Relaxed structures from a DFT study of Sr(C5Me5)2 adsorbed on α-cristobalite SiO2(101) with 4.9 single silanols per nm²

They can include metastable forms and reference structures, such as a clean host or a free molecule. Learned potentials proposed many of the starting structures, and made any amorphous part.

A slab (C20H46O64Si32Sr), relaxed in r2SCAN+rVV10 with the first 40 atoms held:
163
Lattice="12.8567 0 0 -2.0524 12.6918 0 0 0 32" pbc="T T F"
H 7.08 2.814 5
H 3.353 5.987 5
H -0.375 9.16 5
H 8.755 12.333 5
H 1.73 0.184 5.474
H 10.859 3.357 5.474
H 7.132 6.53 5.474
H 3.405 9.703 5.474
O 5.86 1.102 6.332
O 2.133 4.275 6.332
O 11.262 7.448 6.332
O 7.535 10.621 6.332
Si 6.589 2.542 6.355
Si 2.862 5.715 6.355
Si -0.866 8.888 6.355
Si 8.264 12.061 6.355
Si 2.254 0.294 6.843
O 9.267 0.518 6.773
Si 11.383 3.467 6.843
O 5.539 3.691 6.773
Si 7.656 6.64 6.843
O 1.812 6.864 6.773
Si 3.929 9.813 6.843
O 10.941 10.037 6.773
O 0 2.816 6.898
O 9.129 5.989 6.898
O 5.402 9.162 6.898
O 1.675 12.335 6.898
Si 5.232 0.017 7.345
O 2.383 1.84 7.29
Si 1.505 3.19 7.345
O 11.512 5.013 7.29
Si 10.634 6.363 7.345
O 7.785 8.186 7.29
Si 6.907 9.536 7.345
O 4.058 11.358 7.29
O 7.806 2.577 7.414
O 4.078 5.75 7.414
O 0.351 8.923 7.414
O 9.48 12.096 7.414
Si 5.38 4.896 7.845
Si 10.777 11.236 7.85
Si 9.101 1.717 7.851
O 10.409 2.667 7.866
O 6.683 5.849 7.863
Si 1.65 8.065 7.853
O 2.953 9.019 7.864
O -0.775 12.19 7.866
O 5.244 0.657 8.828
O 10.68 7.007 8.821
O 6.932 10.186 8.822
O 1.554 3.775 8.854
O 8.86 1.143 9.342
O 5.193 4.338 9.346
O 1.461 7.482 9.349
O 10.556 10.649 9.338
O 9.344 5.227 10.192
O 5.544 8.445 10.197
O 1.821 11.626 10.237
Si 4.627 0.363 10.287
O 0.115 2.096 10.278
Si 0.923 3.499 10.313
Si 10.052 6.684 10.266
Si 6.303 9.873 10.268
O 8.982 7.832 10.642
O 3.596 1.535 10.699
O -0.096 4.701 10.659
O 5.244 11.02 10.675
Si 9.398 1.274 10.862
Si 5.72 4.532 10.862
Si 1.967 7.66 10.877
Si 11.08 10.795 10.861
O 10.872 0.634 10.971
O 7.201 3.922 11.036
O -0.29 10.195 11.004
O 3.452 7.059 11.075
O 9.526 2.822 11.314
Si 8.749 4.239 11.341
O 5.837 6.08 11.305
O 2.067 9.213 11.299
O -1.682 12.347 11.306
O 5.82 0.391 11.377
Si 12.389 1.034 11.35
O 11.225 6.728 11.379
Si 4.987 7.449 11.353
O 7.483 9.88 11.372
Si 1.239 10.6 11.352
O 2.07 3.48 11.461
O 8.404 0.443 11.832
Si 3.445 2.696 11.812
O 4.669 3.751 11.803
Si -0.327 5.855 11.77
O 0.959 6.831 11.833
Si 8.779 8.992 11.756
O 10.074 9.962 11.819
Si 5.046 12.185 11.78
O 12.516 1.747 12.809
O 8.955 4.989 12.775
O 5.159 8.189 12.8
O 1.437 11.351 12.772
H 6.433 2.206 12.959
H 9.834 4.906 13.171
O -0.689 5.176 13.205
H 6.044 8.138 13.187
O 8.422 8.313 13.191
O 4.692 11.518 13.232
O 3.413 2.001 13.293
H 8.748 7.419 13.344
H 4.846 10.566 13.292
H -0.289 4.321 13.397
H -0.461 9.302 13.472
H -0.162 1.172 13.561
H 1.115 10.884 13.611
H 7.989 2.426 13.741
H -1.043 12.182 13.721
H 1.062 8.484 13.819
C 6.917 2.592 13.86
H 6.764 3.674 13.855
H 3.762 2.567 13.998
C 0.212 8.995 14.277
H 8.675 0.472 14.498
H 10.8 10.975 14.492
H 4.715 4.123 14.68
C -1.336 11.773 14.696
H -0.326 8.238 14.86
Sr 2.557 12.534 15.033
C 6.434 1.991 15.139
C 0.635 10.141 15.158
H -1.866 12.551 15.256
H 2.932 8.504 15.361
C 8.362 0.273 15.524
C -0.158 11.283 15.477
H 6.255 11.877 15.634
C 4.535 3.703 15.676
H 3.452 3.566 15.797
C 7.075 0.958 15.864
C 5.338 2.455 15.918
H 9.169 0.607 16.188
C 1.611 9.998 16.192
C 2.536 8.829 16.328
H 4.804 4.497 16.383
C 0.316 11.829 16.686
H 2.031 7.958 16.765
H 1.811 1.24 16.867
H 3.387 9.055 16.973
C 6.4 0.804 17.104
C 5.331 1.731 17.142
C 1.393 11.012 17.147
C 1.747 0.291 17.414
H 0.685 0.114 17.61
H 5.053 11.634 17.976
H 3.534 2.468 18.095
C 4.895 12.686 18.237
C 4.549 2.155 18.345
H 2.228 0.452 18.378
H 7.925 0.382 18.547
H 2.991 10.612 18.54
C 1.993 11.048 18.515
H 5.03 3.012 18.833
H 2.071 12.06 18.91
H 6.3 0.018 19.112
H 4.473 1.37 19.098
H 1.377 10.475 19.218

A slab (C20H46O64Si32Sr), relaxed in r2SCAN+rVV10 with the first 40 atoms held:
163
Lattice="12.8567 0 0 -2.0524 12.6918 0 0 0 32" pbc="T T F"
H 7.08 2.814 5
H 3.353 5.987 5
H -0.375 9.16 5
H 8.755 12.333 5
H 1.73 0.184 5.474
H 10.859 3.357 5.474
H 7.132 6.53 5.474
H 3.405 9.703 5.474
O 5.86 1.102 6.332
O 2.133 4.275 6.332
O 11.262 7.448 6.332
O 7.535 10.621 6.332
Si 6.589 2.542 6.355
Si 2.862 5.715 6.355
Si -0.866 8.888 6.355
Si 8.264 12.061 6.355
Si 2.254 0.294 6.843
O 9.267 0.518 6.773
Si 11.383 3.467 6.843
O 5.539 3.691 6.773
Si 7.656 6.64 6.843
O 1.812 6.864 6.773
Si 3.929 9.813 6.843
O 10.941 10.037 6.773
O 0 2.816 6.898
O 9.129 5.989 6.898
O 5.402 9.162 6.898
O 1.675 12.335 6.898
Si 5.232 0.017 7.345
O 2.383 1.84 7.29
Si 1.505 3.19 7.345
O 11.512 5.013 7.29
Si 10.634 6.363 7.345
O 7.785 8.186 7.29
Si 6.907 9.536 7.345
O 4.058 11.358 7.29
O 7.806 2.577 7.414
O 4.078 5.75 7.414
O 0.351 8.923 7.414
O 9.48 12.096 7.414
Si 9.108 1.723 7.845
Si 1.647 8.064 7.848
O 10.41 2.676 7.863
Si 5.377 4.892 7.853
O 6.681 5.846 7.864
O 2.953 9.017 7.867
Si 10.775 11.236 7.852
O -0.773 12.186 7.866
O 1.55 3.831 8.822
O 10.661 7.013 8.821
O 6.918 10.176 8.828
O 5.28 0.6 8.854
O 8.921 1.164 9.346
O 1.417 7.478 9.335
O 10.538 10.661 9.343
O 5.188 4.312 9.35
O 0.218 2.048 10.197
O 9.277 5.267 10.193
O 5.555 8.444 10.236
Si 4.65 0.32 10.313
Si 0.924 3.506 10.269
Si 10.032 6.697 10.267
Si 6.301 9.877 10.287
O 1.794 11.606 10.279
O -0.147 4.653 10.647
O 3.627 1.519 10.661
O 8.97 7.842 10.673
O 5.268 11.046 10.7
Si 9.447 1.356 10.862
Si 5.694 4.485 10.879
Si 1.949 7.617 10.854
Si 11.074 10.789 10.864
O 10.927 0.746 11.037
O 3.437 7.015 10.979
O -0.308 10.15 10.975
O 7.181 3.888 11.072
Si 12.476 1.061 11.345
O 9.564 2.903 11.308
O 5.789 6.036 11.312
Si 4.959 7.424 11.349
O 2.046 9.165 11.312
O -1.658 12.335 11.32
O 2.099 3.551 11.379
Si 8.717 4.275 11.351
O 11.212 6.704 11.372
O 7.495 9.907 11.376
Si 1.211 10.545 11.353
O 5.797 0.303 11.46
O 8.395 0.573 11.801
Si 3.401 2.676 11.771
O 4.692 3.647 11.832
Si -0.35 5.816 11.758
O 0.947 6.783 11.816
Si 8.771 9.006 11.777
O 10.078 9.955 11.831
Si 5.119 12.21 11.811
O -0.177 1.81 12.78
O 8.889 5.018 12.796
O 5.133 8.179 12.769
O 1.342 11.256 12.813
H 8.097 11.719 12.955
H 0.702 1.728 13.175
O 3.04 1.999 13.207
H 9.774 4.965 13.185
O -0.71 5.142 13.195
O 8.408 8.336 13.226
H 8.574 7.386 13.289
O 5.087 11.516 13.293
H 3.439 1.143 13.399
H -0.377 4.252 13.354
H 3.036 6.25 13.467
H 4.782 7.717 13.608
H 1.529 10.678 13.56
H 4.534 5.348 13.708
H 9.641 11.97 13.748
H 2.432 8.776 13.762
H 10.439 0.498 13.86
C 8.564 12.111 13.862
H 5.429 12.086 13.998
C 3.736 5.886 14.223
H 10.338 9.995 14.459
H 8.416 0.93 14.72
H 3.192 5.14 14.816
C 2.282 8.655 14.841
H 1.423 7.983 14.963
Sr 6.26 9.345 15.01
H 6.544 5.319 15.113
C 4.256 6.987 15.11
C 8.09 11.491 15.135
H 1.992 9.621 15.269
C 3.51 8.132 15.517
C 10.037 9.787 15.485
H 9.997 8.699 15.591
C 8.236 0.491 15.708
H 7.153 0.34 15.822
C 8.743 10.452 15.841
C 6.999 11.94 15.93
C 6.191 5.591 16.113
C 5.279 6.777 16.086
H 10.845 10.129 16.145
H 8.493 1.276 16.429
H 5.691 4.702 16.518
H 7.071 5.767 16.735
C 4.051 8.61 16.725
H 3.469 10.69 17.029
C 5.133 7.752 17.093
C 8.081 10.279 17.084
C 7.007 11.199 17.144
C 3.47 9.722 17.544
H 2.43 9.511 17.816
H 8.855 8.434 17.931
H 5.231 11.943 18.131
C 8.653 9.474 18.209
H 6.824 7.316 18.363
C 5.816 7.727 18.422
C 6.24 11.6 18.364
H 4.022 9.86 18.471
H 9.613 9.896 18.53
H 5.896 8.718 18.866
H 6.743 12.429 18.879
H 5.258 7.101 19.128
H 8.002 9.458 19.081
H 6.15 10.791 19.091

A slab (C20H46O64Si32Sr), relaxed in r2SCAN+rVV10 with the first 40 atoms held:
163
Lattice="12.8567 0 0 -2.0524 12.6918 0 0 0 32" pbc="T T F"
H 7.08 2.814 5
H 3.353 5.987 5
H -0.375 9.16 5
H 8.755 12.333 5
H 1.73 0.184 5.474
H 10.859 3.357 5.474
H 7.132 6.53 5.474
H 3.405 9.703 5.474
O 5.86 1.102 6.332
O 2.133 4.275 6.332
O 11.262 7.448 6.332
O 7.535 10.621 6.332
Si 6.589 2.542 6.355
Si 2.862 5.715 6.355
Si -0.866 8.888 6.355
Si 8.264 12.061 6.355
Si 2.254 0.294 6.843
O 9.267 0.518 6.773
Si 11.383 3.467 6.843
O 5.539 3.691 6.773
Si 7.656 6.64 6.843
O 1.812 6.864 6.773
Si 3.929 9.813 6.843
O 10.941 10.037 6.773
O 0 2.816 6.898
O 9.129 5.989 6.898
O 5.402 9.162 6.898
O 1.675 12.335 6.898
Si 5.232 0.017 7.345
O 2.383 1.84 7.29
Si 1.505 3.19 7.345
O 11.512 5.013 7.29
Si 10.634 6.363 7.345
O 7.785 8.186 7.29
Si 6.907 9.536 7.345
O 4.058 11.358 7.29
O 7.806 2.577 7.414
O 4.078 5.75 7.414
O 0.351 8.923 7.414
O 9.48 12.096 7.414
Si 1.646 8.065 7.848
Si 10.781 11.24 7.849
Si 9.103 1.718 7.852
O 10.408 2.671 7.866
Si 5.375 4.892 7.853
O 6.681 5.845 7.865
O 2.956 9.013 7.866
O -0.773 12.194 7.864
O 5.251 0.659 8.827
O 1.543 3.832 8.823
O 10.668 6.982 8.836
O 6.958 10.147 8.838
O 8.886 1.144 9.346
O 1.399 7.501 9.34
O 10.604 10.662 9.346
O 5.163 4.329 9.353
O 0.143 2.114 10.211
O 9.234 5.279 10.236
O 1.878 11.574 10.223
Si 4.642 0.336 10.282
Si 0.899 3.54 10.27
Si 10.029 6.69 10.284
O 5.585 8.426 10.263
Si 6.34 9.859 10.297
O -0.135 4.722 10.634
O 3.561 1.465 10.695
O 8.999 7.876 10.658
O 5.299 11.04 10.651
Si 9.416 1.306 10.868
Si 5.667 4.463 10.886
O 3.429 7.003 10.931
Si 1.949 7.638 10.852
Si -1.736 10.858 10.868
O 10.9 0.695 11.008
O 7.151 3.858 11.046
O -0.257 10.249 11.073
Si 12.43 1.102 11.346
O 9.516 2.861 11.299
Si 4.939 7.405 11.339
O 2.087 9.178 11.322
O -1.644 12.409 11.29
O 5.827 0.377 11.379
O 2.081 3.553 11.375
Si 8.686 4.241 11.36
O 5.756 6.008 11.367
O 11.188 6.677 11.413
O 7.508 9.879 11.417
Si 1.289 10.581 11.367
O 8.414 0.483 11.837
Si 3.36 2.652 11.777
O 4.663 3.605 11.822
Si -0.334 5.843 11.785
O 0.943 6.831 11.83
Si 8.842 9.033 11.777
O 10.106 10.034 11.817
Si 5.078 12.193 11.768
O -0.22 1.868 12.755
O 8.948 4.871 12.838
O 5.047 8.202 12.759
O 1.469 11.305 12.82
H 2.785 5.337 12.978
H 8.66 5.773 13.023
O 3.008 2.014 13.244
O -0.51 5.133 13.249
O 8.697 8.249 13.195
H 2.36 11.275 13.194
O 4.725 11.494 13.196
H 3.19 1.07 13.336
H 5.068 10.602 13.326
H 11.432 4.872 13.428
H 4.722 7.723 13.53
H 8.691 12.526 13.489
H 12.353 1.402 13.613
H 10.022 2.299 13.746
H 4.305 5.693 13.766
H 10.2 11.66 13.795
C 3.219 5.773 13.883
H 2.928 6.829 13.863
H 8.834 8.741 14.007
C 9.378 12.197 14.274
H 5.028 3.659 14.422
H 0.878 7.102 14.702
C 9.897 2.247 14.83
H 8.824 11.461 14.876
H 9.039 1.587 15.013
C 11.911 0.633 15.147
Sr 0.976 3.052 15.061
H 9.605 3.244 15.166
C 2.796 5.152 15.173
H -0.69 11.689 15.213
C 11.128 1.764 15.528
C 4.765 3.458 15.461
H 4.738 2.37 15.575
C 0.833 6.773 15.742
C 3.478 4.114 15.857
C 1.728 5.598 15.995
H -0.219 6.556 15.957
C 0.066 0.456 16.142
H 5.596 3.81 16.085
C -1.049 11.982 16.204
H 1.105 7.63 16.372
H -1.528 11.095 16.639
C 11.643 2.268 16.738
H -0.173 12.195 16.82
H 11.091 4.363 17.003
C -0.12 1.438 17.135
C 2.846 3.933 17.113
C 1.77 4.853 17.202
C 11.044 3.397 17.521
H 9.988 3.213 17.739
H 3.628 2.078 17.93
C 3.438 3.116 18.219
H 0.005 5.582 18.213
H 1.548 1.022 18.439
C 1.015 5.235 18.436
C 0.543 1.443 18.474
H 4.405 3.531 18.528
H 11.554 3.529 18.475
H 0.626 2.443 18.894
H 1.522 6.056 18.958
H 2.801 3.097 19.102
H -0.031 0.84 19.188
H 0.929 4.418 19.153

A slab (C20H46O64Si32Sr), relaxed in r2SCAN+rVV10 with the first 40 atoms held:
163
Lattice="12.8567 0 0 -2.0524 12.6918 0 0 0 32" pbc="T T F"
H 7.08 2.814 5
H 3.353 5.987 5
H -0.375 9.16 5
H 8.755 12.333 5
H 1.73 0.184 5.474
H 10.859 3.357 5.474
H 7.132 6.53 5.474
H 3.405 9.703 5.474
O 5.86 1.102 6.332
O 2.133 4.275 6.332
O 11.262 7.448 6.332
O 7.535 10.621 6.332
Si 6.589 2.542 6.355
Si 2.862 5.715 6.355
Si -0.866 8.888 6.355
Si 8.264 12.061 6.355
Si 2.254 0.294 6.843
O 9.267 0.518 6.773
Si 11.383 3.467 6.843
O 5.539 3.691 6.773
Si 7.656 6.64 6.843
O 1.812 6.864 6.773
Si 3.929 9.813 6.843
O 10.941 10.037 6.773
O 0 2.816 6.898
O 9.129 5.989 6.898
O 5.402 9.162 6.898
O 1.675 12.335 6.898
Si 5.232 0.017 7.345
O 2.383 1.84 7.29
Si 1.505 3.19 7.345
O 11.512 5.013 7.29
Si 10.634 6.363 7.345
O 7.785 8.186 7.29
Si 6.907 9.536 7.345
O 4.058 11.358 7.29
O 7.806 2.577 7.414
O 4.078 5.75 7.414
O 0.351 8.923 7.414
O 9.48 12.096 7.414
Si 5.373 4.892 7.848
Si 9.105 1.721 7.857
O 10.41 2.671 7.864
O 6.681 5.841 7.866
Si 1.652 8.066 7.852
O 2.954 9.022 7.863
Si 10.779 11.237 7.856
O -0.774 12.191 7.864
O 5.263 0.653 8.825
O 1.518 3.822 8.828
O 10.684 6.987 8.829
O 6.937 10.164 8.83
O 5.119 4.323 9.335
O 8.905 1.182 9.369
O 1.474 7.502 9.355
O 10.581 10.672 9.359
O 0.087 2.135 10.247
O 9.233 5.291 10.208
O 5.51 8.454 10.229
O 1.742 11.654 10.204
Si 4.585 0.374 10.256
Si 0.858 3.562 10.274
Si 10.021 6.708 10.271
Si 6.28 9.879 10.271
O 3.56 1.57 10.604
O -0.162 4.759 10.631
O 8.99 7.913 10.588
O 5.243 11.067 10.619
Si 9.361 1.361 10.915
Si 5.636 4.489 10.857
Si 1.942 7.706 10.893
Si 11.046 10.855 10.901
O 7.11 3.855 10.985
O 10.841 0.765 11.141
O 3.415 7.096 11.143
O -0.329 10.262 11.131
Si 8.622 4.307 11.344
O 5.769 6.04 11.288
O 2.057 9.269 11.289
O -1.715 12.415 11.312
O 5.74 0.364 11.388
Si 12.389 1.12 11.39
O 9.44 2.909 11.378
O 2.028 3.57 11.39
O 11.164 6.718 11.412
Si 4.969 7.438 11.378
O 7.436 9.888 11.402
Si 1.216 10.643 11.364
Si 3.338 2.697 11.745
O 8.332 0.509 11.831
O 4.612 3.688 11.822
Si -0.35 5.889 11.786
O 0.888 6.927 11.828
Si 8.758 9.016 11.75
O 10.013 10.035 11.84
Si 5.013 12.201 11.751
O 8.758 5.163 12.712
O -0.276 1.827 12.848
O 5.209 8.134 12.836
O 1.431 11.375 12.81
H 6.655 2.288 12.947
H 0.631 1.876 13.179
O 3.011 1.969 13.169
O -0.468 5.201 13.245
H 8.694 7.314 13.185
H 6.115 8.074 13.173
O 8.437 8.249 13.151
H 2.325 11.316 13.174
O 4.683 11.486 13.181
H 3.267 1.042 13.25
H 12.164 4.265 13.271
H 4.995 10.58 13.293
H 8.548 4.726 13.565
C 6.502 2.215 14.026
H 10.24 2.835 14.105
H 4.806 5.56 14.067
H 5.426 2.148 14.184
H 6.946 1.271 14.35
H 9.15 1.546 14.578
C 7.092 3.384 14.747
H 4.389 3.978 14.697
C 9.552 2.511 14.894
C 4.963 4.881 14.911
C 8.459 3.509 15.138
C 6.415 4.574 15.13
H 10.509 5.753 15.372
H 7.428 7.586 15.514
H 5.219 0.059 15.582
H 10.171 2.336 15.781
C 8.621 4.783 15.76
H 4.505 5.366 15.779
C 7.36 5.437 15.753
H 5.274 12.274 15.808
H 4.05 1.292 16.044
C 9.926 5.361 16.213
C 7.09 6.832 16.234
C 4.661 0.467 16.426
H 6.022 7.001 16.392
H 10.563 4.615 16.699
H 6.721 12.621 16.743
C 5.677 12.303 16.821
H 1.909 12.383 16.757
H 9.785 6.186 16.914
H 7.604 7.06 17.173
H 5.695 11.269 17.186
C 5.571 0.887 17.54
Sr 7.026 3.252 17.463
C 6.925 0.496 17.724
H 3.302 2.474 18.004
C 5.169 1.627 18.685
H 9.483 0.635 18.856
C 3.788 2.153 18.929
C 7.356 0.991 18.985
H 3.135 1.391 19.373
C 8.694 0.731 19.607
C 6.269 1.686 19.582
H 3.782 3.003 19.616
H 6.649 12.49 20.182
H 8.993 1.521 20.301
C 6.261 2.301 20.948
H 5.571 3.146 21.019
H 7.25 2.659 21.247
H 5.949 1.584 21.717

A slab (C20H46O64Si32Sr), relaxed in r2SCAN+rVV10 with the first 40 atoms held:
163
Lattice="12.8567 0 0 -2.0524 12.6918 0 0 0 32" pbc="T T F"
H 7.08 2.814 5
H 3.353 5.987 5
H -0.375 9.16 5
H 8.755 12.333 5
H 1.73 0.184 5.474
H 10.859 3.357 5.474
H 7.132 6.53 5.474
H 3.405 9.703 5.474
O 5.86 1.102 6.332
O 2.133 4.275 6.332
O 11.262 7.448 6.332
O 7.535 10.621 6.332
Si 6.589 2.542 6.355
Si 2.862 5.715 6.355
Si -0.866 8.888 6.355
Si 8.264 12.061 6.355
Si 2.254 0.294 6.843
O 9.267 0.518 6.773
Si 11.383 3.467 6.843
O 5.539 3.691 6.773
Si 7.656 6.64 6.843
O 1.812 6.864 6.773
Si 3.929 9.813 6.843
O 10.941 10.037 6.773
O 0 2.816 6.898
O 9.129 5.989 6.898
O 5.402 9.162 6.898
O 1.675 12.335 6.898
Si 5.232 0.017 7.345
O 2.383 1.84 7.29
Si 1.505 3.19 7.345
O 11.512 5.013 7.29
Si 10.634 6.363 7.345
O 7.785 8.186 7.29
Si 6.907 9.536 7.345
O 4.058 11.358 7.29
O 7.806 2.577 7.414
O 4.078 5.75 7.414
O 0.351 8.923 7.414
O 9.48 12.096 7.414
Si 9.101 1.72 7.848
O 10.411 2.667 7.867
Si 5.379 4.895 7.854
O 6.684 5.845 7.861
Si 1.648 8.063 7.856
O 2.95 9.02 7.863
Si 10.781 11.241 7.851
O -0.773 12.195 7.865
O 5.244 0.652 8.825
O 1.539 3.805 8.837
O 10.67 7.002 8.824
O 6.952 10.149 8.841
O 8.863 1.157 9.345
O 5.202 4.324 9.352
O 1.419 7.498 9.35
O 10.591 10.693 9.361
O 9.267 5.275 10.217
O 5.477 8.463 10.222
O 1.751 11.655 10.25
Si 4.583 0.382 10.264
O 0.114 2.133 10.275
Si 0.897 3.553 10.29
Si 10.016 6.709 10.261
Si 6.248 9.868 10.268
O 3.553 1.568 10.626
O -0.132 4.751 10.623
O 8.963 7.892 10.602
O 5.261 11.111 10.59
Si 9.387 1.322 10.864
Si 5.683 4.553 10.885
Si 1.953 7.658 10.876
Si 11.069 10.866 10.898
O 10.856 0.675 11.003
O 3.411 7.017 11.026
O 7.158 3.924 11.113
O -0.317 10.253 11.129
O 9.513 2.87 11.307
O 5.782 6.093 11.307
O 2.051 9.221 11.291
O 5.761 0.399 11.373
Si 12.37 1.106 11.367
O 2.053 3.559 11.422
Si 8.704 4.271 11.369
O 11.169 6.746 11.392
Si 4.925 7.486 11.446
O 7.409 9.894 11.433
Si 1.24 10.602 11.382
O -1.702 12.413 11.366
Si 8.762 9.032 11.72
Si 5.031 12.242 11.72
O 8.374 0.512 11.839
Si 3.393 2.712 11.759
O 4.652 3.714 11.809
Si -0.364 5.886 11.759
O 0.901 6.881 11.841
O 10.011 10.046 11.814
O 12.489 1.894 12.79
O 8.925 5 12.816
O 5.081 8.194 12.831
O 1.576 11.227 12.855
H 1.267 12.119 13.055
O 3.246 1.895 13.161
H 9.83 4.976 13.159
O -0.713 5.163 13.178
H 8.583 7.384 13.237
O 8.488 8.344 13.181
O 4.796 11.508 13.169
H -0.353 4.276 13.302
H 3.862 11.296 13.32
H 12.163 1.43 13.569
H 3.365 4.786 13.666
H 9.431 12.047 13.854
H 10.174 0.54 13.993
H 3.177 2.405 13.972
H 2.142 5.952 14.143
H 6.426 4.892 14.159
Sr 6.365 9.63 14.167
H 5.352 3.569 14.549
C 2.942 5.314 14.522
H 4.452 6.815 14.455
C 8.777 12.568 14.564
H 10.247 10.072 14.695
H 8.1 0.851 14.768
C 5.951 4.371 14.998
H 11.473 0.508 15.198
H 2.506 4.593 15.223
C 4.031 6.138 15.217
H 2.591 8.61 15.394
C 7.986 11.6 15.387
H 6.741 3.897 15.581
C 7.922 0.373 15.735
C 9.847 9.819 15.68
H 6.849 0.177 15.799
C 5.127 5.3 15.817
H 9.88 8.731 15.765
C 8.466 10.36 15.886
C 6.683 11.82 15.907
H 1.452 7.416 15.976
C 2.397 7.915 16.219
C 3.51 6.939 16.378
H 10.55 10.217 16.423
H 8.154 1.116 16.508
C 7.447 9.798 16.693
C 6.345 10.698 16.706
C 5.207 5.573 17.139
H 8.325 7.87 17.104
H 2.235 8.504 17.122
H 4.268 11.127 17.113
H 6.584 7.929 17.359
C 4.199 6.593 17.489
C 7.509 8.508 17.452
H 4.736 9.461 17.452
C 5.081 10.499 17.486
H 6.815 4.262 17.709
C 6.14 4.996 18.148
H 7.669 8.671 18.525
H 5.209 10.748 18.546
H 6.749 5.774 18.618
C 4.03 7.105 18.879
H 3.261 7.875 18.939
H 5.59 4.502 18.956
H 4.962 7.532 19.263
H 3.749 6.3 19.564

A slab (C20H46O64Si32Sr), relaxed in r2SCAN+rVV10 with the first 40 atoms held:
163
Lattice="12.8567 0 0 -2.0524 12.6918 0 0 0 32" pbc="T T F"
H 7.08 2.814 5
H 3.353 5.987 5
H -0.375 9.16 5
H 8.755 12.333 5
H 1.73 0.184 5.474
H 10.859 3.357 5.474
H 7.132 6.53 5.474
H 3.405 9.703 5.474
O 5.86 1.102 6.332
O 2.133 4.275 6.332
O 11.262 7.448 6.332
O 7.535 10.621 6.332
Si 6.589 2.542 6.355
Si 2.862 5.715 6.355
Si -0.866 8.888 6.355
Si 8.264 12.061 6.355
Si 2.254 0.294 6.843
O 9.267 0.518 6.773
Si 11.383 3.467 6.843
O 5.539 3.691 6.773
Si 7.656 6.64 6.843
O 1.812 6.864 6.773
Si 3.929 9.813 6.843
O 10.941 10.037 6.773
O 0 2.816 6.898
O 9.129 5.989 6.898
O 5.402 9.162 6.898
O 1.675 12.335 6.898
Si 5.232 0.017 7.345
O 2.383 1.84 7.29
Si 1.505 3.19 7.345
O 11.512 5.013 7.29
Si 10.634 6.363 7.345
O 7.785 8.186 7.29
Si 6.907 9.536 7.345
O 4.058 11.358 7.29
O 7.806 2.577 7.414
O 4.078 5.75 7.414
O 0.351 8.923 7.414
O 9.48 12.096 7.414
Si 9.104 1.722 7.842
Si 5.375 4.89 7.849
Si 1.651 8.064 7.845
O 10.406 2.677 7.868
O 6.681 5.843 7.866
O 2.954 9.02 7.865
Si 10.781 11.239 7.853
O -0.771 12.189 7.862
O 5.259 0.654 8.826
O 1.518 3.835 8.824
O 10.675 6.999 8.831
O 6.925 10.161 8.838
O 8.881 1.164 9.342
O 5.177 4.296 9.338
O 1.47 7.457 9.331
O 10.592 10.651 9.342
O 0.283 2.019 10.245
O 9.345 5.222 10.21
Si 4.694 0.374 10.311
Si 0.962 3.475 10.298
Si 10.088 6.666 10.288
O 5.638 8.418 10.306
Si 6.372 9.858 10.322
O 1.929 11.616 10.313
O 3.654 1.531 10.722
O -0.119 4.617 10.732
O 9.011 7.777 10.733
Si 9.524 1.254 10.817
Si 5.749 4.436 10.843
Si 2.058 7.625 10.828
O 5.335 11.015 10.764
O 10.991 0.634 10.871
O 7.233 3.784 10.939
Si -1.686 10.799 10.851
O 3.523 6.967 10.973
O -0.202 10.167 10.951
O 2.184 9.174 11.241
O 9.63 2.811 11.337
O 2.181 3.592 11.35
Si 8.748 4.176 11.28
O 5.919 5.986 11.268
O -1.594 12.322 11.341
O 5.933 0.423 11.353
Si 12.499 1.045 11.413
O 11.276 6.659 11.384
Si 5.041 7.346 11.368
O 7.591 9.877 11.384
Si 1.314 10.535 11.354
O 8.529 0.492 11.844
Si 3.454 2.712 11.819
Si -0.234 5.85 11.763
O 1.039 6.83 11.81
Si 8.882 8.991 11.801
O 10.198 9.918 11.803
Si 5.16 12.24 11.8
O 4.777 3.648 11.854
O 12.51 1.745 12.814
O 9 4.738 12.799
O 5.069 7.938 12.874
O 1.349 11.108 12.87
H 8.741 5.625 13.074
O 8.63 8.291 13.245
O 3.22 2.138 13.311
O -0.441 5.213 13.265
H 5.916 8.195 13.251
H 2.211 11.232 13.279
O 4.894 11.612 13.279
H 9.565 11.652 13.432
H 2.335 1.793 13.481
Sr 10.913 3.168 13.807
H 7.829 11.623 13.769
H 0.045 5.603 13.998
H 8.736 8.847 14.043
H 5.003 12.195 14.035
H -1.207 10.847 14.179
C 8.817 11.715 14.224
H 11.25 9.149 14.475
H 10.958 0.037 14.633
H 6.406 10.233 14.703
H 7.355 3.185 14.914
H 10.665 6.502 14.981
C -1.353 10.097 14.957
C 9.052 10.706 15.29
H 8.579 0.802 15.412
H 7.506 4.866 15.398
H 9.004 6.363 15.53
H -0.401 9.974 15.475
H 6.382 8.727 15.635
C 7.738 3.843 15.703
C 6.693 9.776 15.651
C 10.034 6.114 15.793
C 8.155 9.905 15.921
C 10.4 10.518 15.935
C 9.2 3.651 15.96
H 0.713 4.213 15.987
C 10.206 4.646 16.028
H 0.081 1.383 16.097
C 9.803 2.396 16.247
H -0.151 5.738 16.263
C 9.041 1.109 16.362
C 11.432 4.005 16.351
H 6.102 10.253 16.44
H 10.706 11.472 16.39
C 11.184 2.616 16.497
H 7.138 3.634 16.596
C -0.103 4.683 16.551
H 9.677 0.28 16.678
H 10.278 6.704 16.679
C 12.209 1.597 16.89
C 8.832 9.168 17.005
C 10.139 9.515 17.026
H 8.223 1.193 17.086
H 11.738 0.649 17.156
H 7.668 7.392 17.331
H -0.87 8.478 17.353
H 0.215 4.673 17.601
H -0.074 1.927 17.761
C 8.107 8.219 17.897
C 11.222 9.026 17.917
H 7.283 8.717 18.416
H -1.118 9.856 18.409
H 8.764 7.785 18.65
H 10.847 8.359 18.693
